Relaxed surfaces of ScNi5 (P6/mmm)

Miller indices refer to the conventional cell with roughly a = 4.7 Å, c = 3.9 Å. A slab's termination, or an adsorbate's site, needn't be the most stable one. Unless it was free, the lattice is the bulk crystal's, which may come from another functional.

A (0001) slab with S added as an adsorbate (45 Ni, 1 S and 9 Sc atoms, net moment 14.9 μB), relaxed in RPBE with the first 27 atoms held:
55
Lattice="0 8.3055 0 -7.1928 4.1528 0 0 0 24.9034" pbc="T T F"
Ni -3.596 2.076 6.243
Ni -1.199 2.076 6.243
Ni -4.795 4.153 6.243
Ni 0 4.153 6.243
Ni -5.994 6.229 6.243
Ni -3.596 6.229 6.243
Ni -1.199 6.229 6.243
Ni -2.398 8.306 6.243
Ni -5.994 10.382 6.243
Sc 0 0 8.122
Sc -2.398 4.153 8.122
Sc -4.795 8.306 8.122
Ni -2.398 1.384 8.209
Ni -4.795 2.769 8.209
Ni 0 2.769 8.209
Ni -4.795 5.537 8.209
Ni 0 5.537 8.209
Ni -2.398 6.921 8.209
Ni -3.596 2.076 10.201
Ni -1.199 2.076 10.201
Ni -4.795 4.153 10.201
Ni 0 4.153 10.201
Ni -5.994 6.229 10.201
Ni -3.596 6.229 10.201
Ni -1.199 6.229 10.201
Ni -2.398 8.306 10.201
Ni -5.994 10.382 10.201
Sc 0 0 12.036
Sc -2.393 4.16 12.084
Sc -4.795 8.306 12.056
Ni -2.397 1.4 12.212
Ni -4.782 2.777 12.212
Ni -0.005 2.768 12.218
Ni -4.793 5.532 12.218
Ni -2.402 6.925 12.217
Ni -7.187 9.687 12.217
Ni -1.209 2.075 14.223
Ni -4.791 4.143 14.223
Ni -0.003 4.146 14.232
Ni -6.003 6.214 14.207
Ni -3.601 6.223 14.232
Ni -1.204 6.22 14.195
Ni -2.414 8.303 14.209
Ni -5.988 10.367 14.209
Ni -3.598 10.379 14.217
Sc -4.806 8.287 15.715
Sc -0.017 8.277 15.707
Sc -2.381 4.182 15.829
Ni -4.879 5.509 16.233
Ni -7.176 6.835 16.233
Ni -2.42 9.674 16.228
Ni -4.798 11.047 16.228
Ni -2.392 6.974 16.277
Ni -7.15 9.721 16.277
S -1.529 5.658 17.77

A (0001) slab with S added as an adsorbate (45 Ni, 1 S and 9 Sc atoms, net moment 15.1 μB), relaxed in RPBE with the first 27 atoms held:
55
Lattice="0 8.3055 0 -7.1928 4.1528 0 0 0 24.9034" pbc="T T F"
Ni -3.596 2.076 6.243
Ni -1.199 2.076 6.243
Ni -4.795 4.153 6.243
Ni 0 4.153 6.243
Ni -5.994 6.229 6.243
Ni -3.596 6.229 6.243
Ni -1.199 6.229 6.243
Ni -2.398 8.306 6.243
Ni -5.994 10.382 6.243
Sc 0 0 8.122
Sc -2.398 4.153 8.122
Sc -4.795 8.306 8.122
Ni -2.398 1.384 8.209
Ni -4.795 2.769 8.209
Ni 0 2.769 8.209
Ni -4.795 5.537 8.209
Ni 0 5.537 8.209
Ni -2.398 6.921 8.209
Ni -3.596 2.076 10.201
Ni -1.199 2.076 10.201
Ni -4.795 4.153 10.201
Ni 0 4.153 10.201
Ni -5.994 6.229 10.201
Ni -3.596 6.229 10.201
Ni -1.199 6.229 10.201
Ni -2.398 8.306 10.201
Ni -5.994 10.382 10.201
Sc -2.394 4.159 12.087
Sc -4.795 8.306 12.064
Sc -0.004 8.299 12.087
Ni -2.393 1.401 12.211
Ni -4.783 2.78 12.211
Ni -0.004 2.752 12.211
Ni -4.807 5.525 12.211
Ni -2.402 6.924 12.218
Ni -7.189 9.687 12.218
Ni -3.583 2.1 14.212
Ni -1.199 2.076 14.227
Ni -4.795 4.153 14.227
Ni -6.008 6.205 14.212
Ni -3.612 6.231 14.212
Ni -1.199 6.229 14.203
Ni -7.184 8.293 14.212
Ni -2.407 8.318 14.212
Ni -5.979 10.38 14.212
Sc -4.795 8.306 15.705
Sc -2.341 4.25 15.862
Sc -0.056 8.208 15.862
Ni -2.408 1.459 16.228
Ni -4.725 2.797 16.228
Ni -4.865 5.509 16.228
Ni -7.182 6.846 16.228
Ni -2.489 6.974 16.239
Ni -7.102 9.637 16.239
S -1.199 6.229 17.775

A (0001) slab with S added as an adsorbate (45 Ni, 1 S and 9 Sc atoms, net moment 14.6 μB), relaxed in RPBE with the first 27 atoms held:
55
Lattice="0 8.3055 0 -7.1928 4.1528 0 0 0 24.9034" pbc="T T F"
Ni -2.398 1.384 6.167
Ni -4.795 2.769 6.167
Ni 0 2.769 6.167
Ni -4.795 5.537 6.167
Ni 0 5.537 6.167
Ni -2.398 6.921 6.167
Sc 0 0 6.652
Sc -2.398 4.153 6.652
Sc -4.795 8.306 6.652
Ni -3.596 2.076 8.188
Ni -1.199 2.076 8.188
Ni -4.795 4.153 8.188
Ni 0 4.153 8.188
Ni -5.994 6.229 8.188
Ni -3.596 6.229 8.188
Ni -1.199 6.229 8.188
Ni -2.398 8.306 8.188
Ni -5.994 10.382 8.188
Sc 0 0 10.201
Ni -2.398 1.384 10.201
Ni -4.795 2.769 10.201
Ni 0 2.769 10.201
Sc -2.398 4.153 10.201
Ni -4.795 5.537 10.201
Ni 0 5.537 10.201
Ni -2.398 6.921 10.201
Sc -4.795 8.306 10.201
Ni -3.595 2.077 12.205
Ni -1.193 2.067 12.216
Ni -4.804 4.152 12.218
Ni -0.001 4.152 12.205
Ni -5.998 6.22 12.21
Ni -3.595 6.227 12.204
Ni -1.194 6.236 12.218
Ni -2.388 8.305 12.21
Ni -5.998 10.389 12.211
Sc -2.397 4.152 13.805
Sc -4.795 8.305 13.781
Sc -7.191 12.455 13.957
Ni -4.796 5.548 14.26
Ni -7.184 6.92 14.259
Ni -2.406 6.928 14.26
Ni -7.183 9.685 14.259
Ni -2.401 9.681 14.259
Ni -4.796 11.063 14.259
Ni -3.15 2.837 16.081
Ni -0.882 4.146 16.081
Ni -3.148 5.452 16.079
Ni -5.543 7.024 16.07
Ni -3.311 8.313 16.07
Ni -5.538 9.593 16.074
Ni -0.925 1.602 16.2
Ni -5.327 4.151 16.199
Ni -0.931 6.689 16.199
S -7.187 12.448 17.273

A (0001) slab (45 Ni and 9 Sc atoms, net moment 15.8 μB), relaxed in RPBE with the first 27 atoms held:
54
Lattice="0 8.3055 0 -7.1928 4.1528 0 0 0 24.9034" pbc="T T F"
Ni -2.398 1.384 6.167
Ni -4.795 2.769 6.167
Ni 0 2.769 6.167
Ni -4.795 5.537 6.167
Ni 0 5.537 6.167
Ni -2.398 6.921 6.167
Sc 0 0 6.652
Sc -2.398 4.153 6.652
Sc -4.795 8.306 6.652
Ni -3.596 2.076 8.188
Ni -1.199 2.076 8.188
Ni -4.795 4.153 8.188
Ni 0 4.153 8.188
Ni -5.994 6.229 8.188
Ni -3.596 6.229 8.188
Ni -1.199 6.229 8.188
Ni -2.398 8.306 8.188
Ni -5.994 10.382 8.188
Sc 0 0 10.201
Ni -2.398 1.384 10.201
Ni -4.795 2.769 10.201
Ni 0 2.769 10.201
Sc -2.398 4.153 10.201
Ni -4.795 5.537 10.201
Ni 0 5.537 10.201
Ni -2.398 6.921 10.201
Sc -4.795 8.306 10.201
Ni -1.2 2.078 12.212
Ni -4.793 4.153 12.212
Ni -5.994 6.228 12.212
Ni -3.597 6.23 12.212
Ni -1.2 6.228 12.212
Ni -7.191 8.306 12.214
Ni -2.397 8.305 12.212
Ni -5.995 10.383 12.213
Ni -3.597 10.38 12.214
Sc 0 0.001 13.807
Sc -2.397 4.153 13.809
Sc -4.795 8.305 13.809
Ni -4.796 2.77 14.278
Ni -4.795 5.537 14.276
Ni -0.001 5.538 14.278
Ni -7.192 6.921 14.277
Ni -2.398 6.921 14.276
Ni -2.397 9.689 14.277
Ni -0.769 1.333 16.086
Ni -3.164 2.822 16.088
Ni -5.66 4.157 16.084
Ni -0.862 4.151 16.088
Ni -3.165 5.483 16.088
Ni -5.563 6.973 16.087
Ni -0.77 6.98 16.084
Ni -3.257 8.304 16.087
Ni -5.562 9.633 16.087
